Relaxed structures: I4/mcm Mo2B(001) on I-42d ZnGeAs2(100)

2 cells of Mo2B(001) on 1 of ZnGeAs2(100), with [010] along [010]; the film is strained by +2.2% and +0.9% in the plane and −1.3% along its normal. The learned potential PET-MAD placed the film on the substrate, for up to three pairs of terminations. DFT then relaxed up to 6 Å on each side of the interface, with the rest of the substrate held and the rest of the film rigid, and the same atoms of each slab alone.

The interface (32 As, 20 B, 16 Ge, 40 Mo and 16 Zn atoms), relaxed in r2SCAN+rVV10:
124
Lattice="5.655 0 0 0 11.166 0 0 0 48" pbc="T T F"
Ge 5.215 6.124 7.156
Zn 0.009 0.007 8.661
As 1.708 1.556 8.8
As 4.008 9.549 8.959
As 4.843 4.76 9.072
As 0.979 6.553 9.119
Zn 0.159 2.689 10.338
Ge 2.759 0.016 10.379
Zn 2.913 5.554 10.424
Ge 5.576 8.371 10.459
As 4.245 1.413 11.791
As 1.444 4.167 11.832
As 1.402 9.747 11.842
As 4.203 6.988 11.902
Zn 0 0 13.248
Ge 2.828 2.792 13.248
Ge 0 5.583 13.248
Zn 2.828 8.374 13.248
As 1.417 1.396 14.662
As 4.241 4.187 14.659
As 1.41 6.979 14.662
As 4.241 9.77 14.666
Ge 2.828 0 16.076
Zn 0 2.792 16.076
Zn 2.828 5.583 16.076
Ge 0 8.374 16.076
As 4.238 1.396 17.49
As 1.414 4.187 17.493
As 4.245 6.979 17.49
As 1.414 9.77 17.486
Zn 0 0 18.904
Ge 2.828 2.792 18.904
Ge 0 5.583 18.904
Zn 2.828 8.374 18.904
As 1.417 1.396 20.317
As 4.241 4.187 20.314
As 1.41 6.979 20.317
As 4.241 9.77 20.321
Ge 2.828 0 21.731
Zn 0 2.792 21.731
Zn 2.828 5.583 21.731
Ge 0 8.374 21.731
As 4.238 1.396 23.145
As 1.414 4.187 23.148
As 4.245 6.979 23.145
As 1.414 9.77 23.141
Ge 2.841 2.824 24.534
Zn 2.829 8.345 24.548
Zn 5.654 11.158 24.468
Ge 5.633 5.583 24.642
As 1.432 1.363 25.815
As 4.298 9.783 25.889
As 1.477 6.966 26.024
As 4.092 4.197 26.128
Ge 3.008 0.167 27.242
Zn 0.052 2.726 27.199
Ge 0.125 8.558 27.397
Zn 2.453 5.398 27.783
As 5.373 6.574 28.827
As 1.871 9.746 28.754
As 5.506 0.578 28.928
As 0.642 3.954 29.213
Ge 3.16 1.52 29.312
Zn 3.106 7.264 29.26
Mo 4.332 5.065 30.825
Mo 1.454 5.901 30.78
Mo 1.456 0.344 30.887
Mo 5.153 2.392 30.897
Mo 4.253 10.71 30.914
Mo 2.353 3.254 30.959
Mo 5.189 8.007 30.957
Mo 2.338 8.887 31.06
B 3.308 6.952 31.877
B 3.3 1.356 32.049
B 0.472 4.192 32.199
B 0.435 9.763 32.174
Mo 5.11 6.038 33.144
Mo 5.138 0.442 33.208
Mo 1.441 2.302 33.186
Mo 4.24 3.207 33.223
Mo 2.375 5.168 33.185
Mo 1.446 7.841 33.218
Mo 4.216 8.771 33.248
Mo 2.334 10.695 33.248
B 0.483 4.19 34.245
B 0.462 9.736 34.298
B 3.302 1.375 34.445
B 3.312 6.952 34.495
Mo 5.189 2.337 35.55
Mo 2.334 3.244 35.537
Mo 4.294 5.105 35.546
Mo 2.344 8.824 35.545
Mo 1.423 0.437 35.565
Mo 1.423 5.996 35.552
Mo 5.2 7.91 35.572
Mo 4.279 10.699 35.575
B 3.307 1.379 36.717
B 0.479 4.17 36.724
B 3.307 6.962 36.717
B 0.479 9.753 36.724
Mo 5.165 0.426 37.901
Mo 1.445 2.328 37.901
Mo 4.272 3.22 37.901
Mo 2.338 5.123 37.901
Mo 5.165 6.01 37.901
Mo 1.445 7.911 37.901
Mo 4.272 8.803 37.901
Mo 2.338 10.706 37.901
B 3.306 1.378 39.035
B 0.48 4.17 39.033
B 3.306 6.961 39.035
B 0.48 9.753 39.033
Mo 1.446 0.427 40.211
Mo 5.167 2.329 40.209
Mo 2.337 3.22 40.209
Mo 4.272 5.12 40.209
Mo 1.446 6.01 40.211
Mo 5.167 7.912 40.209
Mo 2.337 8.803 40.209
Mo 4.272 10.703 40.209
B 3.306 1.379 40.86
B 0.479 4.168 40.862
B 3.306 6.962 40.86
B 0.479 9.751 40.862

The strained slab of I4/mcm Mo2B(001) alone (20 B and 40 Mo atoms), relaxed in r2SCAN+rVV10:
60
Lattice="5.655 0 0 0 11.166 0 0 0 23.04" pbc="T T F"
Mo 1.363 0.324 6.588
Mo 5.247 2.455 6.588
Mo 2.234 3.309 6.586
Mo 4.365 5.048 6.585
Mo 1.35 5.902 6.587
Mo 5.236 8.033 6.588
Mo 2.221 8.867 6.592
Mo 4.378 10.657 6.593
B 3.303 1.394 7.385
B 3.296 6.963 7.384
B 0.472 4.179 7.871
B 0.472 9.762 7.863
Mo 5.108 0.465 8.821
Mo 1.493 2.31 8.818
Mo 4.24 3.176 8.82
Mo 2.36 5.182 8.819
Mo 5.106 6.048 8.817
Mo 1.492 7.893 8.821
Mo 4.239 8.758 8.815
Mo 2.36 10.764 8.814
B 0.472 4.179 9.896
B 0.472 9.761 9.901
B 3.299 1.386 10.144
B 3.3 6.972 10.144
Mo 1.412 0.427 11.179
Mo 5.188 2.348 11.179
Mo 2.322 3.254 11.178
Mo 4.277 5.103 11.178
Mo 1.412 6.01 11.179
Mo 5.187 7.931 11.18
Mo 2.323 8.839 11.18
Mo 4.276 10.684 11.179
B 3.301 1.387 12.333
B 0.472 4.179 12.34
B 3.301 6.971 12.333
B 0.472 9.762 12.34
Mo 5.159 0.435 13.517
Mo 1.439 2.337 13.517
Mo 4.265 3.228 13.517
Mo 2.332 5.132 13.517
Mo 5.159 6.018 13.517
Mo 1.439 7.92 13.517
Mo 4.265 8.812 13.517
Mo 2.332 10.715 13.517
B 0.473 4.179 14.649
B 0.473 9.762 14.649
B 3.299 1.387 14.652
B 3.299 6.97 14.652
Mo 1.439 0.436 15.827
Mo 5.161 2.338 15.825
Mo 2.331 3.229 15.825
Mo 4.266 5.129 15.825
Mo 1.439 6.019 15.827
Mo 5.161 7.921 15.825
Mo 2.331 8.812 15.825
Mo 4.266 10.712 15.825
B 3.3 1.388 16.476
B 0.473 4.177 16.478
B 3.3 6.971 16.476
B 0.473 9.76 16.478

The interface (32 As, 20 B, 16 Ge, 40 Mo and 16 Zn atoms), relaxed in r2SCAN+rVV10:
124
Lattice="5.655 0 0 0 11.166 0 0 0 48" pbc="T T F"
As 1.062 0.611 7.208
As 4.942 9.987 7.311
Ge 2.905 10.941 8.705
Ge 0.466 8.264 8.78
Zn 0.352 2.243 8.864
Zn 2.192 6.415 9.059
As 1.391 4.216 9.99
As 4.322 7.1 10.044
As 4.122 1.42 10.067
As 1.526 9.775 10.337
Zn 5.608 0.058 11.507
Ge 2.806 2.842 11.507
Ge 5.593 5.573 11.473
Zn 2.9 8.329 11.6
As 1.417 1.396 12.939
As 4.241 4.187 12.935
As 1.41 6.979 12.939
As 4.241 9.77 12.943
Ge 2.828 0 14.353
Zn 0 2.792 14.353
Zn 2.828 5.583 14.353
Ge 0 8.374 14.353
As 4.238 1.396 15.767
As 1.414 4.187 15.77
As 4.245 6.979 15.767
As 1.414 9.77 15.763
Zn 0 0 17.18
Ge 2.828 2.792 17.18
Ge 0 5.583 17.18
Zn 2.828 8.374 17.18
As 1.417 1.396 18.594
As 4.241 4.187 18.59
As 1.41 6.979 18.594
As 4.241 9.77 18.598
Ge 2.828 0 20.008
Zn 0 2.792 20.008
Zn 2.828 5.583 20.008
Ge 0 8.374 20.008
As 4.238 1.396 21.422
As 1.414 4.187 21.425
As 4.245 6.979 21.422
As 1.414 9.77 21.418
Zn 0 0 22.835
Ge 2.828 2.792 22.835
Ge 0 5.583 22.835
Zn 2.828 8.374 22.835
As 4.248 4.139 24.244
As 1.484 6.933 24.221
As 4.275 9.762 24.217
As 1.398 1.415 24.288
Ge 2.908 0.039 25.622
Ge 0.092 8.376 25.572
Zn 2.776 5.441 25.667
Zn 5.521 2.728 25.79
As 4.371 6.881 26.852
As 1.418 9.882 27.008
As 1.316 4.132 27.147
As 4.025 1.397 27.326
Zn 3.079 8.541 28.092
Zn 0.273 0.347 28.561
Ge 5.557 5.531 28.61
Ge 2.103 2.415 28.718
As 2.499 6.4 29.298
As 5.226 8.996 29.319
Mo 0.672 1.742 30.838
Mo 4.286 5.335 30.846
Mo 3.615 2.577 30.896
Mo 1.569 4.508 30.875
Mo 0.603 7.235 30.862
Mo 3.389 8.175 30.926
Mo 1.456 10.04 30.898
Mo 4.378 10.891 30.883
B 2.536 0.752 31.807
B 5.408 3.518 31.974
B 2.494 6.275 32.149
B 5.307 9.105 32.164
Mo 0.7 10.973 33.124
Mo 4.369 1.643 33.176
Mo 1.592 2.539 33.152
Mo 3.503 4.401 33.167
Mo 0.637 5.315 33.158
Mo 4.384 7.225 33.153
Mo 1.55 8.151 33.159
Mo 3.451 10.102 33.163
B 5.333 9.111 34.239
B 2.513 6.277 34.26
B 2.518 0.722 34.432
B 5.362 3.49 34.36
Mo 0.649 1.662 35.517
Mo 3.483 2.573 35.524
Mo 1.567 4.459 35.517
Mo 4.374 5.362 35.521
Mo 0.64 7.239 35.502
Mo 3.47 8.148 35.492
Mo 1.537 10.02 35.514
Mo 4.403 10.929 35.52
B 2.518 0.713 36.679
B 5.346 3.505 36.672
B 2.518 6.296 36.679
B 5.346 9.088 36.672
Mo 4.377 1.667 37.856
Mo 1.549 2.553 37.856
Mo 3.484 4.455 37.856
Mo 0.655 5.346 37.856
Mo 4.377 7.25 37.856
Mo 1.549 8.136 37.856
Mo 3.484 10.038 37.856
Mo 0.655 10.929 37.856
B 2.518 0.713 38.988
B 5.345 3.504 38.99
B 2.518 6.296 38.988
B 5.345 9.087 38.99
Mo 0.656 1.663 40.164
Mo 3.484 2.553 40.166
Mo 1.551 4.455 40.164
Mo 4.376 5.346 40.164
Mo 0.656 7.246 40.164
Mo 3.484 8.136 40.166
Mo 1.551 10.038 40.164
Mo 4.376 10.929 40.164
B 2.518 0.712 40.817
B 5.345 3.505 40.815
B 2.518 6.295 40.817
B 5.345 9.088 40.815

The interface (32 As, 20 B, 16 Ge, 40 Mo and 16 Zn atoms), relaxed in r2SCAN+rVV10:
124
Lattice="5.655 0 0 0 11.166 0 0 0 48" pbc="T T F"
Ge 5.215 6.124 7.006
Zn 0.009 0.007 8.511
As 1.708 1.556 8.65
As 4.008 9.549 8.809
As 4.843 4.76 8.922
As 0.979 6.553 8.969
Ge 2.759 0.016 10.228
Zn 0.159 2.689 10.187
Zn 2.913 5.554 10.274
Ge 5.576 8.371 10.309
As 4.245 1.413 11.64
As 1.444 4.167 11.682
As 1.402 9.747 11.692
As 4.203 6.988 11.752
Zn 0 0 13.098
Ge 2.828 2.792 13.098
Ge 0 5.583 13.098
Zn 2.828 8.374 13.098
As 1.417 1.396 14.512
As 4.241 4.187 14.508
As 1.41 6.979 14.512
As 4.241 9.77 14.516
Ge 2.828 0 15.926
Zn 0 2.792 15.926
Zn 2.828 5.583 15.926
Ge 0 8.374 15.926
As 4.238 1.396 17.34
As 1.414 4.187 17.343
As 4.245 6.979 17.34
As 1.414 9.77 17.336
Zn 0 0 18.753
Ge 2.828 2.792 18.753
Ge 0 5.583 18.753
Zn 2.828 8.374 18.753
As 1.417 1.396 20.167
As 4.241 4.187 20.164
As 1.41 6.979 20.167
As 4.241 9.77 20.171
Ge 2.828 0 21.581
Zn 0 2.792 21.581
Zn 2.828 5.583 21.581
Ge 0 8.374 21.581
As 4.238 1.396 22.995
As 1.414 4.187 22.998
As 4.245 6.979 22.995
As 1.414 9.77 22.991
Ge 2.82 2.785 24.431
Ge 5.629 5.558 24.382
Zn 2.875 8.42 24.447
Zn 5.646 11.153 24.35
As 1.289 7.024 25.731
As 1.464 1.279 25.752
As 4.233 4.21 25.9
As 4.335 9.829 25.868
Zn 0.054 2.686 27.106
Zn 2.771 5.772 27.125
Ge 0.021 8.4 27.32
Ge 2.808 11.087 27.325
As 3.992 1.745 28.712
As 3.855 7.347 28.688
Zn 1.942 9.023 28.686
Ge 1.681 3.054 28.992
As 0.414 0.086 29.12
As 0.622 5.592 29.077
B 2.441 4.902 30.24
B 2.424 10.497 30.306
Mo 4.338 5.935 30.878
Mo 4.257 0.345 30.973
Mo 3.45 3.076 30.99
Mo 3.404 8.649 30.974
Mo 1.49 1.228 31.088
Mo 1.536 6.805 31.097
Mo 0.564 9.537 31.103
Mo 0.525 3.974 31.174
B 2.482 4.913 32.096
B 2.45 10.486 32.148
B 5.265 7.701 32.196
B 5.257 2.118 32.253
Mo 0.573 0.256 33.339
Mo 4.293 3.988 33.348
Mo 0.587 5.86 33.338
Mo 3.421 6.734 33.321
Mo 4.294 9.548 33.345
Mo 3.409 1.154 33.352
Mo 1.512 3.081 33.381
Mo 1.502 8.658 33.379
B 5.278 2.13 34.461
B 5.275 7.712 34.487
B 2.451 4.939 34.602
B 2.448 10.514 34.586
Mo 4.315 0.283 35.696
Mo 1.483 1.185 35.693
Mo 3.41 3.07 35.696
Mo 0.584 3.979 35.693
Mo 4.315 5.866 35.696
Mo 1.483 6.768 35.693
Mo 3.41 8.653 35.696
Mo 0.584 9.562 35.693
B 2.45 4.92 36.809
B 2.45 10.503 36.809
B 5.276 2.13 36.902
B 5.276 7.713 36.902
Mo 0.6 0.285 38.064
Mo 3.41 1.167 38.058
Mo 1.485 3.094 38.061
Mo 4.295 3.975 38.062
Mo 0.6 5.868 38.064
Mo 3.41 6.75 38.058
Mo 1.485 8.677 38.061
Mo 4.295 9.558 38.062
B 5.277 2.129 39.215
B 2.446 4.922 39.246
B 5.277 7.712 39.215
B 2.446 10.505 39.246
Mo 4.289 0.3 40.331
Mo 1.481 1.17 40.331
Mo 3.413 3.092 40.327
Mo 0.604 3.962 40.332
Mo 4.289 5.883 40.331
Mo 1.481 6.753 40.331
Mo 3.413 8.675 40.327
Mo 0.604 9.545 40.332
B 2.445 4.92 41.028
B 2.445 10.502 41.028

The strained slab of I4/mcm Mo2B(001) alone (20 B and 40 Mo atoms), relaxed in r2SCAN+rVV10:
60
Lattice="5.655 0 0 0 11.166 0 0 0 24" pbc="T T F"
B 2.438 4.912 6.65
B 2.438 10.495 6.65
Mo 4.294 0.306 7.37
Mo 1.471 1.183 7.376
Mo 3.406 3.059 7.376
Mo 0.583 3.936 7.37
Mo 4.294 5.889 7.37
Mo 1.471 6.766 7.376
Mo 3.406 8.642 7.376
Mo 0.583 9.518 7.37
B 2.438 4.912 8.481
B 2.438 10.495 8.481
B 5.266 2.121 8.564
B 5.266 7.704 8.565
Mo 0.595 0.276 9.648
Mo 4.281 3.965 9.649
Mo 0.595 5.859 9.648
Mo 4.281 9.549 9.649
Mo 3.403 1.155 9.654
Mo 1.473 3.086 9.653
Mo 3.403 6.738 9.654
Mo 1.473 8.669 9.653
B 5.265 2.121 10.785
B 5.265 7.704 10.784
B 2.44 4.911 10.907
B 2.44 10.495 10.907
Mo 4.305 0.274 12.001
Mo 1.473 1.176 11.998
Mo 3.4 3.061 12.001
Mo 0.574 3.97 11.998
Mo 4.305 5.857 12.001
Mo 1.473 6.759 11.998
Mo 3.4 8.644 12.001
Mo 0.574 9.553 11.998
B 2.439 4.911 13.114
B 2.439 10.494 13.114
B 5.266 2.121 13.207
B 5.266 7.704 13.207
Mo 0.59 0.276 14.369
Mo 3.4 1.158 14.363
Mo 1.474 3.085 14.366
Mo 4.285 3.966 14.367
Mo 0.59 5.859 14.369
Mo 3.4 6.741 14.363
Mo 1.474 8.668 14.366
Mo 4.285 9.549 14.367
B 5.266 2.12 15.52
B 5.266 7.703 15.52
B 2.436 4.913 15.551
B 2.436 10.496 15.551
Mo 4.279 0.291 16.636
Mo 1.471 1.161 16.636
Mo 3.403 3.083 16.632
Mo 0.594 3.953 16.637
Mo 4.279 5.874 16.636
Mo 1.471 6.744 16.636
Mo 3.403 8.666 16.632
Mo 0.594 9.536 16.637
B 2.435 4.911 17.334
B 2.435 10.494 17.334
